Relaxed structures: I4/mmm Tb2O2Te(102) on P63mc CdS(10-10)

2 cells of Tb2O2Te(102) on 4 of CdS(10-10), with [010] along [1-21-3]; the film is strained by +2.4% and −4.8% in the plane and +1.7% along its normal. The learned potential PET-MAD placed the film on the substrate, for up to three pairs of terminations. DFT then relaxed up to 6 Å on each side of the interface, with the rest of the substrate held and the rest of the film rigid, and the same atoms of each slab alone.

The interface (48 Cd, 56 O, 48 S, 56 Tb and 28 Te atoms), relaxed in r2SCAN+rVV10:
236
Lattice="4.1492 6.7608 0 -12.4477 6.7608 0 0 0 57.6" pbc="T T F"
S -6.224 4.019 6.958
S -2.075 4.019 6.958
S 2.075 4.019 6.958
S -6.224 10.78 6.958
Cd -10.37 6.305 7.71
Cd -6.221 6.305 7.71
Cd -2.071 6.305 7.71
Cd 2.078 6.305 7.71
Cd -4.149 3.365 8.198
Cd 0 3.365 8.198
Cd -8.298 10.125 8.198
Cd -4.149 10.125 8.198
S 0.002 0.775 8.347
S -8.297 7.536 8.347
S -4.147 7.536 8.347
S 0.002 7.536 8.347
S -4.149 4.176 10.664
S 0 4.176 10.664
S -8.298 10.937 10.664
S -4.149 10.937 10.664
Cd -8.298 6.713 10.766
Cd -4.149 6.713 10.766
Cd 0 6.713 10.766
Cd -8.298 13.474 10.766
Cd -6.224 3.383 11.89
Cd -2.075 3.383 11.89
Cd 2.075 3.383 11.89
S -10.373 7.603 11.89
S -6.224 7.603 11.89
S -2.075 7.603 11.89
S 2.075 7.603 11.89
Cd -6.224 10.144 11.89
S -6.224 4.223 14.286
S -2.075 4.223 14.286
S 2.075 4.223 14.286
Cd -10.373 6.763 14.286
Cd -6.224 6.763 14.286
Cd -2.075 6.763 14.286
Cd 2.075 6.763 14.286
S -6.224 10.983 14.286
S 0 0.842 15.484
Cd -4.149 3.383 15.484
Cd 0 3.383 15.484
S -8.299 7.603 15.484
S -4.149 7.603 15.484
S 0 7.603 15.484
Cd -8.299 10.144 15.484
Cd -4.149 10.144 15.484
Cd 0 0.003 17.879
S -4.149 4.223 17.879
S 0 4.223 17.879
Cd -8.299 6.763 17.879
Cd -4.149 6.763 17.879
Cd 0 6.763 17.879
S -8.299 10.983 17.879
S -4.149 10.983 17.879
Cd -6.224 3.383 19.077
Cd -2.075 3.383 19.077
Cd 2.075 3.383 19.077
S -10.373 7.603 19.077
S -6.224 7.603 19.077
S -2.075 7.603 19.077
S 2.075 7.603 19.077
Cd -6.224 10.144 19.077
S -6.224 4.223 21.473
S -2.075 4.223 21.473
S 2.075 4.223 21.473
Cd -10.373 6.763 21.473
Cd -6.224 6.763 21.473
Cd -2.075 6.763 21.473
Cd 2.075 6.763 21.473
S -6.224 10.983 21.473
S 0.016 0.953 22.447
S -0.002 7.621 22.61
Cd -8.286 10.066 22.619
Cd -4.157 3.4 22.667
Cd 0.005 3.478 22.685
S -8.3 7.533 22.725
S -4.172 7.588 22.699
Cd -4.163 10.135 22.729
Cd -8.172 13.443 24.69
Cd 0.021 6.816 25.008
S -8.248 10.935 25.046
S 0.221 4.225 25.084
S -4.311 4.254 25.072
Cd -8.234 6.671 25.138
Cd -4.406 6.84 25.163
S -4.325 10.893 25.2
S 2.277 7.699 25.798
Cd -10.122 9.642 25.928
Cd -2.123 3.533 26.016
S -2.147 7.421 26.085
Cd -2.193 9.915 26.101
S -10.453 7.249 26.237
S -6.373 7.575 26.532
Cd -6.393 10.142 26.62
Tb 0.041 1.741 27.886
Tb 2.02 5.468 27.925
O 1.766 3.239 28.154
O -2.261 9.96 28.34
O 3.834 6.456 28.407
Te -1.38 4.553 28.522
O -4.266 6.351 28.537
Te 0.609 8.051 28.747
Tb -2.525 7.616 28.869
Tb -4.567 4.272 29.096
Te -7.033 10.385 29.412
Tb -5.909 7.414 29.535
Tb -3.866 10.846 29.642
O 0.103 1.822 30.071
O 2.145 5.229 30.094
O -4.073 8.667 30.065
O -6.187 5.272 30.157
Te -9.173 7.01 30.184
Tb -10.552 9.824 30.458
Tb -8.419 13.17 30.579
Tb -1.535 2.811 31.263
Tb 0.545 6.229 31.293
O 0.311 4.026 31.772
Te -2.676 5.908 31.794
O 2.409 7.404 31.813
O -5.931 7.475 31.8
O -3.861 10.809 31.833
Te -0.626 9.336 31.946
Tb -6.18 5.306 32.389
Tb -4.111 8.651 32.358
Tb -7.603 8.401 32.951
Tb -5.498 11.82 32.965
O -1.59 2.869 33.496
O -7.825 6.25 33.496
O 0.485 6.249 33.496
Te -10.934 7.941 33.502
O -5.751 9.63 33.496
Te -8.859 11.321 33.502
Tb 0.217 4.116 34.058
Tb 2.292 7.496 34.058
Tb -3.257 3.794 34.618
Tb -1.182 7.174 34.618
O -1.448 5.04 35.182
Te -4.557 6.731 35.188
O -7.661 8.419 35.182
O 0.627 8.42 35.182
Te -2.482 10.111 35.188
O -5.586 11.8 35.182
Tb -7.928 6.286 35.743
Tb -5.854 9.667 35.743
Tb -9.327 9.345 36.303
Tb -7.253 12.725 36.303
Te -0.254 2.14 36.873
O -3.358 3.829 36.868
Te 1.82 5.521 36.873
O -9.593 7.21 36.867
O -1.284 7.209 36.868
O -7.519 10.59 36.867
Tb -1.551 5.076 37.429
Tb 0.524 8.457 37.429
Tb -5.025 4.754 37.989
Tb -2.95 8.134 37.989
O -3.216 6 38.553
Te -6.325 7.691 38.559
O -9.429 9.38 38.553
O -1.142 9.38 38.553
Te -4.25 11.072 38.559
O -7.354 12.76 38.553
Tb -9.696 7.247 39.115
Tb -7.622 10.627 39.115
Tb 1.352 3.544 39.675
Tb 3.427 6.924 39.675
Te -2.022 3.101 40.244
O -5.126 4.789 40.239
Te 0.052 6.481 40.244
O -11.362 8.17 40.238
O -3.052 8.17 40.239
O -9.287 11.551 40.238
Tb -3.319 6.037 40.8
Tb -1.245 9.417 40.8
Tb -6.793 5.715 41.36
Tb -4.719 9.095 41.36
O 1.251 3.579 41.924
O -4.984 6.96 41.924
O 3.325 6.96 41.924
Te -8.093 8.652 41.93
O -2.91 10.341 41.924
Te -6.019 12.032 41.93
Tb -11.465 8.207 42.486
Tb -9.39 11.588 42.486
Tb -0.416 4.504 43.046
Tb 1.659 7.885 43.046
O -0.682 2.37 43.609
Te -3.791 4.061 43.615
O -6.895 5.75 43.61
O 1.393 5.75 43.609
Te -1.716 7.442 43.615
O -4.82 9.13 43.61
Tb -5.088 6.997 44.171
Tb -3.013 10.377 44.171
Tb -8.561 6.675 44.731
Tb -6.487 10.055 44.731
O -0.517 4.54 45.296
O -6.753 7.921 45.295
O 1.557 7.92 45.296
Te -9.861 9.612 45.301
O -4.678 11.301 45.295
Te -7.787 12.992 45.301
Tb -0.765 2.379 45.844
Tb 1.309 5.759 45.844
Tb -2.172 5.528 46.325
Tb -0.098 8.908 46.325
O -2.457 3.385 46.87
O -0.383 6.765 46.87
Te -5.559 5.016 46.991
O -8.654 6.736 46.981
Te -3.484 8.397 46.991
O -6.58 10.116 46.981
Tb -6.806 7.938 47.499
Tb -4.731 11.318 47.499
Tb -10.304 7.729 48.183
Tb -8.229 11.109 48.183
O -2.187 5.528 48.581
O -8.463 8.931 48.606
O -0.112 8.908 48.581
O -6.389 12.312 48.606
Te 0.824 3.832 48.709
Te 2.899 7.213 48.709
Tb -2.427 3.358 49.038
Tb -0.353 6.739 49.038
Tb -3.724 6.459 49.78
Tb -1.649 9.839 49.78
O -3.993 4.299 50.281
O -1.918 7.68 50.281
Te -7.192 5.905 50.397
O -10.11 7.615 50.441
Te -5.117 9.285 50.397
O -8.036 10.995 50.441
Tb -8.311 8.841 50.696
Tb -6.237 12.222 50.696

The strained slab of I4/mmm Tb2O2Te(102) alone (56 O, 56 Tb and 28 Te atoms), relaxed in r2SCAN+rVV10:
140
Lattice="4.1492 6.7608 0 -12.4477 6.7608 0 0 0 35.84" pbc="T T F"
Tb -0.019 1.911 6.586
Tb 2.056 5.291 6.586
O 1.794 3.13 6.855
Te -1.133 4.835 6.888
O 3.868 6.51 6.855
Te 0.942 8.216 6.892
O -4.331 6.451 6.996
O -2.256 9.831 6.996
Tb -4.595 4.281 7.506
Tb -2.521 7.661 7.506
Tb -5.914 7.395 8.245
Tb -3.839 10.776 8.245
Te -9.146 6.917 8.622
Te -7.072 10.297 8.622
O 0.133 1.823 8.682
O -6.143 5.22 8.716
O 2.208 5.204 8.682
O -4.068 8.6 8.716
Tb -10.454 9.775 9.106
Tb -8.379 13.155 9.106
Tb -1.529 2.817 9.793
Tb 0.546 6.197 9.793
O 0.324 4.015 10.32
Te -2.775 5.738 10.317
O 2.399 7.395 10.32
Te -0.701 9.118 10.321
O -5.871 7.367 10.428
O -3.796 10.747 10.428
Tb -6.149 5.218 10.977
Tb -4.074 8.599 10.977
Tb -7.577 8.38 11.455
Tb -5.502 11.761 11.455
O -1.578 2.831 12.02
O -7.813 6.212 12.02
O 0.497 6.211 12.02
Te -10.921 7.903 12.026
O -5.738 9.592 12.02
Te -8.847 11.283 12.026
Tb 0.229 4.078 12.582
Tb 2.304 7.458 12.582
Tb -3.244 3.756 13.142
Tb -1.17 7.136 13.142
O -1.436 5.002 13.706
Te -4.544 6.693 13.711
O -7.648 8.382 13.706
O 0.639 8.382 13.706
Te -2.47 10.073 13.711
O -5.574 11.762 13.706
Tb -7.916 6.248 14.267
Tb -5.841 9.629 14.267
Tb -9.315 9.307 14.827
Tb -7.24 12.687 14.827
Te -0.242 2.103 15.397
O -3.346 3.791 15.392
Te 1.833 5.483 15.397
O -9.581 7.172 15.391
O -1.271 7.171 15.392
O -7.506 10.552 15.391
Tb -1.539 5.038 15.953
Tb 0.536 8.419 15.953
Tb -5.013 4.716 16.513
Tb -2.938 8.097 16.513
O -3.204 5.962 17.077
Te -6.312 7.653 17.083
O -9.416 9.342 17.077
O -1.129 9.342 17.077
Te -4.238 11.034 17.083
O -7.342 12.722 17.077
Tb -9.684 7.209 17.639
Tb -7.609 10.589 17.639
Tb 1.365 3.506 18.198
Tb 3.439 6.887 18.198
Te -2.01 3.063 18.768
O -5.114 4.752 18.763
Te 0.065 6.444 18.768
O -11.349 8.132 18.762
O -3.039 8.132 18.763
O -9.275 11.513 18.762
Tb -3.307 5.999 19.324
Tb -1.232 9.379 19.324
Tb -6.781 5.677 19.884
Tb -4.706 9.057 19.884
O 1.263 3.542 20.448
O -4.972 6.922 20.448
O 3.338 6.922 20.448
O -2.898 10.303 20.448
Te -8.081 8.614 20.454
Te -6.006 11.994 20.454
Tb -11.452 8.169 21.01
Tb -9.378 11.55 21.01
Tb -0.404 4.467 21.57
Tb 1.671 7.847 21.57
O -0.67 2.332 22.133
Te -3.778 4.024 22.139
O -6.882 5.712 22.134
O 1.405 5.712 22.133
Te -1.704 7.404 22.139
O -4.808 9.092 22.134
Tb -5.075 6.959 22.695
Tb -3.001 10.34 22.695
Tb -8.549 6.637 23.255
Tb -6.474 10.017 23.255
O -0.505 4.502 23.819
O -6.74 7.883 23.819
O 1.569 7.882 23.819
Te -9.849 9.574 23.825
O -4.666 11.263 23.819
Te -7.774 12.955 23.825
Tb -0.753 2.341 24.367
Tb 1.322 5.721 24.367
Tb -2.16 5.49 24.849
Tb -0.085 8.87 24.849
O -2.445 3.347 25.393
O -0.37 6.727 25.393
Te -5.546 4.979 25.515
O -8.642 6.698 25.505
Te -3.472 8.359 25.515
O -6.567 10.078 25.505
Tb -6.793 7.9 26.023
Tb -4.719 11.28 26.023
Tb -10.292 7.691 26.706
Tb -8.217 11.072 26.706
O -2.174 5.49 27.105
O -8.451 8.893 27.13
O -0.1 8.871 27.105
O -6.376 12.274 27.13
Te 0.837 3.795 27.233
Te 2.911 7.175 27.233
Tb -2.415 3.32 27.562
Tb -0.34 6.701 27.562
Tb -3.712 6.421 28.304
Tb -1.637 9.802 28.304
O -3.98 4.262 28.805
O -1.906 7.642 28.805
Te -7.179 5.867 28.921
Te -5.105 9.248 28.921
O -10.098 7.577 28.965
O -8.023 10.957 28.965
Tb -8.299 8.804 29.22
Tb -6.224 12.184 29.22
